Relaxed structures: R-3c IrF3(10-14) on Fm-3m SrF2(110)

2 cells of IrF3(10-14) on 3 of SrF2(110), with [20-2-1] along [1-1-2]; the film is strained by +2.3% and −2.3% in the plane and −0.5% along its normal. The learned potential PET-MAD placed the film on the substrate, for up to three pairs of terminations. DFT then relaxed up to 6 Å on each side of the interface, with the rest of the substrate held and the rest of the film rigid, and the same atoms of each slab alone.

The interface (138 F, 28 Ir and 27 Sr atoms), relaxed in r2SCAN+rVV10:
193
Lattice="4.0827 5.7739 0 -8.1655 5.7739 0 0 0 50.4" pbc="T T F"
F -6.123 4.419 7.327
F -2.04 4.419 7.327
F 2.042 4.419 7.327
F -6.123 7.128 7.334
F -2.04 7.128 7.334
F 2.042 7.128 7.334
Sr 0 0 7.462
Sr -4.083 5.774 7.462
Sr 0 5.774 7.462
Sr -2.042 2.887 9.286
Sr 2.04 2.887 9.286
Sr -2.042 8.661 9.286
F 0.001 1.447 9.374
F -4.082 4.326 9.372
F 0.001 4.326 9.372
F -4.082 7.221 9.374
F 0.001 7.221 9.374
F -4.082 10.1 9.372
Sr -0.001 0 11.411
F -2.041 1.446 11.377
F -2.041 4.326 11.375
F 2.042 4.326 11.375
Sr -4.083 5.774 11.411
Sr -0.001 5.774 11.411
F -6.124 7.22 11.377
F -2.041 7.22 11.377
F -2.041 10.1 11.375
F 0 1.444 13.432
Sr -2.041 2.887 13.432
Sr 2.041 2.887 13.432
F -4.083 4.33 13.432
F 0 4.33 13.432
F -4.083 7.217 13.432
F 0 7.217 13.432
Sr -2.041 8.661 13.432
F -4.083 10.104 13.432
Sr 0 0 15.473
F -2.041 1.444 15.473
F -6.124 4.33 15.473
F -2.041 4.33 15.473
F 2.041 4.33 15.473
Sr -4.083 5.774 15.473
Sr 0 5.774 15.473
F -6.124 7.217 15.473
F -2.041 7.217 15.473
F 0 1.444 17.515
Sr -2.041 2.887 17.515
Sr 2.041 2.887 17.515
F -4.083 4.33 17.515
F 0 4.33 17.515
F -4.083 7.217 17.515
F 0 7.217 17.515
Sr -2.041 8.661 17.515
F -4.083 10.104 17.515
F -1.987 4.322 19.501
Sr -4.094 5.77 19.539
F -6.127 7.234 19.509
F -2.131 10.072 19.526
F -2.047 1.457 19.582
F 2.079 4.303 19.583
Sr -8.161 5.773 19.613
Sr 0.004 5.783 19.617
F -2.039 7.231 19.565
F -4.147 4.037 21.279
Sr -1.982 2.971 21.533
Sr -2.13 8.689 21.533
F -0.127 1.512 21.626
F -4.008 7.286 21.604
Sr -6.113 8.551 21.575
F 0.245 4.339 21.666
F 0.048 7.272 21.72
F -4.237 10.099 21.824
F -6.104 5.897 21.952
F -2.068 5.339 22.142
Sr -4.166 5.418 23.184
Sr -0.273 5.839 23.603
Sr -7.754 6.006 23.608
F 1.06 2.874 24.02
F 2.039 6.829 24.045
F -2.074 9.867 23.998
F -2.54 6.632 24.361
F -1.259 3.818 24.736
F -0.448 8.012 24.807
F -5.306 6.749 24.909
F 3.131 4.675 25.04
F -3.877 4.487 25.749
Ir 0.327 3.328 25.848
F 0.073 1.344 25.9
F 0.579 5.325 25.915
Ir -1.558 9.267 25.869
Ir 2.362 6.236 25.963
Ir -3.644 6.483 26.011
F -3.363 8.433 26.03
F -2.554 2.12 26.807
F 2.083 2.957 26.788
F -6.741 4.961 26.764
F -1.854 6.087 26.856
F -0.474 3.624 27.685
F -4.712 6.406 27.71
F -1.159 8.534 27.693
F 2.796 5.486 27.771
F -3.226 4.259 28.541
F 0.779 1.302 28.555
Ir -1.444 5.158 28.582
F 0.327 6.074 28.591
Ir -5.61 7.979 28.582
Ir 0.585 8.055 28.575
F -3.828 8.889 28.604
Ir -3.556 10.87 28.57
F -1.733 1.867 29.436
F 1.649 3.782 29.437
F -5.852 4.743 29.431
F -2.424 6.688 29.435
F -1.055 4.302 30.364
F 3.72 5.262 30.356
F -5.138 7.189 30.364
F -0.363 8.149 30.356
Ir -1.309 1.042 31.215
F 0.462 1.954 31.204
Ir -5.392 3.929 31.215
Ir 0.733 3.928 31.215
F -3.621 4.841 31.204
F 1.003 5.902 31.21
Ir -3.349 6.815 31.215
F -3.08 8.789 31.21
F -2.239 2.599 32.078
F 2.512 3.558 32.071
F -6.322 5.486 32.078
F -1.571 6.445 32.071
F -0.183 4.074 32.994
F 3.208 6.001 33.002
F -4.266 6.961 32.994
F -0.874 8.888 33.002
F 1.183 1.827 33.848
F -2.9 4.714 33.848
F 0.642 6.54 33.842
F -3.441 9.427 33.842
Ir -3.169 2.74 33.853
Ir -7.252 5.627 33.853
Ir -1.128 5.628 33.852
Ir -5.211 8.515 33.852
F -1.39 2.37 34.708
F 2.024 4.298 34.715
F -5.473 5.257 34.708
F -2.059 7.185 34.715
F -0.694 4.813 35.64
F 4.08 5.772 35.632
F -4.777 7.7 35.64
F -0.002 8.659 35.632
Ir -0.948 1.553 36.49
F 0.823 2.465 36.48
Ir -5.031 4.44 36.49
Ir 1.094 4.439 36.49
F -3.26 5.352 36.48
F 1.363 6.413 36.486
Ir -2.988 7.326 36.49
F -2.719 9.3 36.486
F 2.873 4.069 37.346
F -1.21 6.955 37.346
F -1.878 3.11 37.353
F -5.961 5.997 37.353
F -0.479 0.75 38.275
F -4.562 3.637 38.275
F 0.182 4.61 38.275
F -3.901 7.496 38.275
F 1.551 2.355 39.165
Ir -2.789 3.262 39.152
F -2.532 5.242 39.165
Ir -6.871 6.149 39.152
Ir -0.761 6.158 39.151
F 1.02 7.061 39.162
Ir -4.844 9.045 39.151
F -3.063 9.948 39.162
F -0.996 2.874 40.025
F 2.357 4.834 40.02
F -5.079 5.761 40.025
F -1.726 7.721 40.02
F 0.35 0.565 40.903
F -3.732 3.452 40.903
F -0.263 5.339 40.904
F -4.346 8.226 40.904
Ir -0.471 2.215 41.83
Ir -4.554 5.101 41.83
Ir 1.566 5.101 41.828
Ir -2.516 7.988 41.828
F 1.321 3.097 41.913
F -2.762 5.984 41.913
F 1.805 7.085 41.93
F -2.278 9.971 41.93
F -1.026 3.581 43.036
F 3.039 5.023 43.034
F -5.109 6.468 43.036
F -1.044 7.91 43.034

The strained slab of R-3c IrF3(10-14) alone (84 F and 28 Ir atoms), relaxed in r2SCAN+rVV10:
112
Lattice="4.0827 5.7739 0 -8.1655 5.7739 0 0 0 32" pbc="T T F"
F -1.186 3.484 6.857
F 3.002 4.853 6.859
F -5.269 6.371 6.858
F -1.081 7.74 6.859
F 0.057 1.342 8.007
F -4.024 4.229 8.007
F 0.566 5.313 8.007
F -3.516 8.2 8.006
Ir 0.284 3.328 8.056
Ir -3.799 6.215 8.056
Ir 2.363 6.188 8.055
Ir -1.719 9.075 8.054
F -2.556 2.067 8.981
F 2.121 3.091 8.982
F -6.638 4.953 8.981
F -1.962 5.977 8.982
F -0.43 3.596 9.882
F 2.85 5.604 9.88
F -4.513 6.481 9.882
F -1.232 8.491 9.88
F 0.842 1.351 10.703
F -3.241 4.238 10.703
Ir -1.458 5.137 10.708
F 0.31 6.057 10.707
Ir -5.54 8.023 10.708
Ir 0.564 8.039 10.705
F -3.772 8.944 10.707
Ir -3.519 10.925 10.705
F -1.751 1.891 11.583
F 1.683 3.791 11.584
F -5.834 4.778 11.583
F -2.399 6.679 11.584
F -1.031 4.335 12.511
F 3.743 5.295 12.504
F -5.114 7.222 12.511
F -0.34 8.182 12.504
Ir -1.285 1.075 13.362
F 0.485 1.987 13.351
Ir -5.368 3.962 13.362
Ir 0.757 3.961 13.362
F -3.597 4.874 13.351
F 1.026 5.935 13.358
Ir -3.326 6.848 13.362
F -3.057 8.822 13.358
F -2.216 2.632 14.225
F 2.536 3.591 14.218
F -6.299 5.519 14.225
F -1.547 6.478 14.218
F -0.159 4.106 15.141
F 3.232 6.033 15.149
F -4.242 6.993 15.141
F -0.851 8.92 15.149
F 1.206 1.86 15.995
Ir -3.145 2.772 16
F -2.876 4.747 15.995
Ir -7.228 5.659 16
Ir -1.105 5.66 16
F 0.666 6.572 15.989
Ir -5.188 8.547 16
F -3.417 9.459 15.989
F -1.367 2.402 16.856
F 2.047 4.33 16.863
F -5.449 5.289 16.856
F -2.035 7.217 16.863
F 0.021 0.031 17.779
F -4.062 2.918 17.779
F -0.67 4.845 17.787
F -4.753 7.732 17.787
Ir -0.925 1.585 18.638
F 0.846 2.497 18.627
Ir -5.007 4.472 18.638
Ir 1.118 4.471 18.638
F -3.237 5.384 18.627
F 1.387 6.445 18.633
Ir -2.965 7.358 18.638
F -2.696 9.332 18.633
F -1.855 3.142 19.501
F 2.896 4.101 19.494
F -5.938 6.029 19.501
F -1.186 6.988 19.494
F -0.455 0.782 20.423
F -4.538 3.669 20.423
F 0.205 4.642 20.422
F -3.877 7.529 20.422
F 1.575 2.387 21.312
Ir -2.765 3.294 21.3
F -2.508 5.274 21.312
Ir -6.848 6.181 21.3
Ir -0.737 6.19 21.299
F 1.043 7.093 21.31
Ir -4.82 9.077 21.299
F -3.039 9.98 21.31
F -0.972 2.906 22.172
F 2.38 4.866 22.167
F -5.055 5.793 22.172
F -1.703 7.753 22.167
F 0.374 0.598 23.051
F -3.709 3.484 23.051
F -0.24 5.371 23.051
F -4.322 8.258 23.051
Ir -0.448 2.247 23.977
Ir -4.531 5.134 23.977
Ir 1.59 5.133 23.975
Ir -2.493 8.02 23.975
F 1.345 3.129 24.06
F -2.738 6.016 24.06
F 1.828 7.117 24.077
F -2.254 10.004 24.077
F -1.002 3.614 25.184
F 3.062 5.056 25.182
F -5.085 6.501 25.184
F -1.021 7.943 25.182

The interface (138 F, 28 Ir and 27 Sr atoms), relaxed in r2SCAN+rVV10:
193
Lattice="4.0827 5.7739 0 -8.1655 5.7739 0 0 0 50.4" pbc="T T F"
F -6.123 4.419 6.749
F -2.04 4.419 6.749
F 2.042 4.419 6.749
F -6.123 7.128 6.757
F -2.04 7.128 6.757
F 2.042 7.128 6.757
Sr 0 0 6.885
Sr -4.083 5.774 6.885
Sr 0 5.774 6.885
Sr -2.042 2.887 8.709
Sr 2.04 2.887 8.709
Sr -2.042 8.661 8.709
F 0.001 1.447 8.797
F -4.082 4.326 8.795
F 0.001 4.326 8.795
F -4.082 7.221 8.797
F 0.001 7.221 8.797
F -4.082 10.1 8.795
Sr -0.001 0 10.833
F -2.041 1.446 10.799
F -2.041 4.326 10.798
F 2.042 4.326 10.798
Sr -4.083 5.774 10.833
Sr -0.001 5.774 10.833
F -6.124 7.22 10.799
F -2.041 7.22 10.799
F -2.041 10.1 10.798
F 0 1.444 12.855
Sr -2.041 2.887 12.855
Sr 2.041 2.887 12.855
F -4.083 4.33 12.855
F 0 4.33 12.855
F -4.083 7.217 12.855
F 0 7.217 12.855
Sr -2.041 8.661 12.855
F -4.083 10.104 12.855
Sr 0 0 14.896
F -2.041 1.444 14.896
F -6.124 4.33 14.896
F -2.041 4.33 14.896
F 2.041 4.33 14.896
Sr -4.083 5.774 14.896
Sr 0 5.774 14.896
F -6.124 7.217 14.896
F -2.041 7.217 14.896
F 0 1.444 16.937
Sr -2.041 2.887 16.937
Sr 2.041 2.887 16.937
F -4.083 4.33 16.937
F 0 4.33 16.937
F -4.083 7.217 16.937
F 0 7.217 16.937
Sr -2.041 8.661 16.937
F -4.083 10.104 16.937
F -6.131 4.357 18.908
F -2.009 7.164 18.9
Sr -0.02 0.029 19.002
F -2.036 4.315 18.984
F 2.034 4.345 18.955
Sr 0.017 5.746 18.998
Sr -4.085 5.771 18.959
F -6.116 7.247 19.046
F 2.002 7.24 19.014
Sr -2.07 8.623 20.832
F -4.118 4.22 20.882
F -4.03 10.032 20.889
Sr -2.041 2.919 21.031
F -0.056 4.309 21.003
F -0.087 1.445 21.116
Sr 2.037 2.968 21.08
F -3.898 7.06 21.089
F -0.045 7.203 21.235
F 2.091 5.07 22.397
F -6.029 7.118 22.807
F -2.138 9.831 22.797
F -2.064 4.543 22.866
Sr -4.278 5.466 22.978
Sr -7.963 5.694 23.067
Sr -0.005 5.739 23.157
F 0.463 3.509 24.232
F 1.821 7.263 24.236
F -2.758 6.775 24.455
F -5.987 5.509 24.816
F -0.669 8.631 25.061
F 3.112 5.204 25.188
F 0.418 5.745 25.916
Ir 0.108 3.751 26.13
Ir 2.214 6.68 26.098
F -3.412 8.943 26.052
F -0.086 1.772 26.193
Ir -5.721 4.116 26.18
F -3.93 4.983 26.222
Ir -3.672 6.964 26.19
F -2.76 2.525 27.007
F 1.91 3.497 27.022
F -1.964 6.344 26.975
F -6.805 5.554 27.119
F -1.346 8.698 27.804
F -4.735 7.004 27.926
F -0.599 4.018 28.022
F 2.665 5.991 27.962
F 0.642 1.806 28.843
Ir -3.696 2.665 28.779
F -3.418 4.645 28.818
Ir -7.796 5.608 28.816
Ir -1.639 5.556 28.793
F 0.135 6.461 28.758
Ir -5.755 8.49 28.802
F -3.98 9.401 28.774
F -2.622 7.103 29.643
F -1.925 2.34 29.673
F 1.472 4.264 29.667
F -6.01 5.193 29.65
F -1.23 4.76 30.579
F 3.539 5.712 30.587
F -5.313 7.647 30.579
F -0.544 8.599 30.587
Ir -1.493 1.5 31.438
F 0.279 2.412 31.433
Ir -5.575 4.387 31.438
Ir 0.55 4.386 31.437
F -3.804 5.299 31.433
F 0.82 6.36 31.427
Ir -3.533 7.273 31.437
F -3.263 9.247 31.427
F -2.434 3.053 32.293
F 2.328 4.028 32.3
F -6.517 5.94 32.293
F -1.755 6.915 32.3
F -0.363 4.524 33.225
F 3.033 6.458 33.217
F -4.446 7.411 33.225
F -1.05 9.345 33.217
F 1 2.284 34.065
Ir -3.352 3.198 34.075
F -3.083 5.171 34.065
Ir -7.435 6.085 34.075
Ir -1.312 6.085 34.075
F 0.459 6.997 34.071
Ir -5.395 8.972 34.075
F -3.623 9.884 34.071
F -1.574 2.84 34.938
F 1.829 4.752 34.931
F -5.657 5.727 34.938
F -2.254 7.639 34.931
F -0.183 0.449 35.862
F -4.266 3.336 35.862
F -0.87 5.27 35.855
F -4.952 8.157 35.855
Ir -1.132 2.01 36.713
F 0.64 2.922 36.709
Ir -5.214 4.897 36.713
Ir 0.911 4.896 36.713
F -3.443 5.809 36.709
F 1.181 6.87 36.703
Ir -3.172 7.783 36.713
F -2.902 9.757 36.703
F -2.074 3.564 37.569
F 2.689 4.538 37.576
F -6.156 6.451 37.569
F -1.394 7.425 37.576
F -0.691 1.186 38.49
F -4.774 4.073 38.49
F 0.003 5.077 38.5
F -4.08 7.964 38.5
F 1.35 2.825 39.371
Ir -2.988 3.728 39.36
F -2.733 5.712 39.371
Ir -7.071 6.615 39.36
Ir -0.954 6.628 39.376
F 0.833 7.526 39.367
Ir -5.037 9.515 39.376
F -3.25 10.413 39.367
F -1.223 3.443 40.268
F 2.22 5.283 40.283
F -5.305 6.33 40.268
F -1.863 8.17 40.283
F 0.126 0.931 41.103
F -3.957 3.818 41.103
F -0.564 5.934 41.226
F -4.646 8.821 41.226
Ir -0.796 2.499 42.037
Ir -4.879 5.386 42.037
Ir 1.194 5.412 42.004
Ir -2.889 8.299 42.004
F 0.964 3.412 42.08
F -3.119 6.299 42.08
F 1.481 7.409 42.071
F -2.602 10.296 42.071
F -1.427 4.022 42.986
F -5.51 6.909 42.986
F -0.447 1.513 43.618
F -4.53 4.399 43.618

The strained slab of R-3c IrF3(10-14) alone (84 F and 28 Ir atoms), relaxed in r2SCAN+rVV10:
112
Lattice="4.0827 5.7739 0 -8.1655 5.7739 0 0 0 33.6" pbc="T T F"
F -6.517 4.74 7.281
F -0.996 2.666 7.573
F -1.344 8.194 7.983
F 3.759 5.887 8.183
F -6.124 7.694 8.24
F -4.358 4.962 8.761
F 1.193 6.013 8.795
Ir 0.44 3.098 8.941
Ir -1.963 9.717 8.909
Ir -4.229 6.965 8.974
F -3.8 8.91 9.027
Ir -1.34 1.395 9.064
F -2.389 6.416 9.687
F -2.746 2.653 9.807
F -0.816 4.38 9.928
F -6.661 5.58 9.942
F 1.914 3.747 10.037
F -1.413 8.837 10.684
F 2.779 6.06 10.755
F -4.727 7.063 10.863
Ir -1.688 5.587 11.432
Ir -3.717 2.72 11.549
F -3.467 4.695 11.517
F 0.085 6.515 11.482
Ir -7.718 5.685 11.626
F -3.91 9.484 11.631
F 0.697 1.899 11.683
Ir -5.698 8.597 11.667
F -1.926 2.377 12.433
F 1.468 4.354 12.45
F -5.94 5.269 12.452
F -2.545 7.089 12.46
F -1.204 4.809 13.361
F 3.566 5.762 13.369
F -5.286 7.696 13.361
F -0.517 8.649 13.369
Ir -1.466 1.549 14.22
F 0.306 2.461 14.216
Ir -5.549 4.436 14.22
Ir 0.577 4.435 14.22
F -3.777 5.348 14.216
F 0.846 6.409 14.209
Ir -3.506 7.322 14.22
F -3.236 9.296 14.209
F -2.408 3.103 15.076
F 2.355 4.077 15.083
F -6.49 5.99 15.076
F -1.728 6.964 15.083
F -1.023 0.734 15.999
F -5.106 3.621 15.999
F -0.337 4.573 16.007
F -4.419 7.46 16.007
F 1.027 2.334 16.847
F -3.056 5.221 16.847
Ir -3.326 3.247 16.858
Ir -7.408 6.134 16.858
Ir -1.285 6.135 16.858
F 0.486 7.047 16.853
Ir -5.368 9.022 16.858
F -3.597 9.933 16.853
F -1.547 2.889 17.721
F 1.855 4.801 17.714
F -5.63 5.776 17.721
F -2.227 7.688 17.714
F -0.156 0.498 18.645
F -4.239 3.385 18.645
F -0.843 5.319 18.637
F -4.925 8.206 18.637
Ir -1.105 2.059 19.496
F 0.667 2.971 19.491
Ir -5.188 4.946 19.496
Ir 0.938 4.946 19.496
F -3.416 5.858 19.491
F 1.207 6.919 19.485
Ir -3.145 7.833 19.496
F -2.875 9.806 19.485
F -2.047 3.613 20.352
F 2.716 4.588 20.359
F -6.13 6.5 20.352
F -1.367 7.474 20.359
F -0.665 1.236 21.273
F -4.747 4.123 21.273
F 0.03 5.126 21.282
F -4.053 8.013 21.282
Ir -2.962 3.777 22.142
Ir -7.044 6.664 22.142
F 0.859 7.575 22.15
F -3.223 10.462 22.15
F 1.377 2.874 22.153
F -2.706 5.761 22.153
Ir -0.927 6.677 22.159
Ir -5.01 9.564 22.159
F -1.196 3.492 23.051
F 2.247 5.333 23.066
F -5.279 6.379 23.051
F -1.836 8.22 23.066
F 0.153 0.98 23.886
F -3.93 3.867 23.886
F -0.537 5.983 24.008
F -4.62 8.87 24.008
Ir -0.769 2.548 24.82
Ir -4.852 5.435 24.82
Ir 1.221 5.462 24.787
Ir -2.862 8.349 24.787
F 0.991 3.462 24.862
F -3.092 6.349 24.862
F 1.508 7.458 24.854
F -2.575 10.345 24.854
F -1.401 4.071 25.768
F -5.483 6.958 25.768
F -0.42 1.562 26.4
F -4.503 4.449 26.4
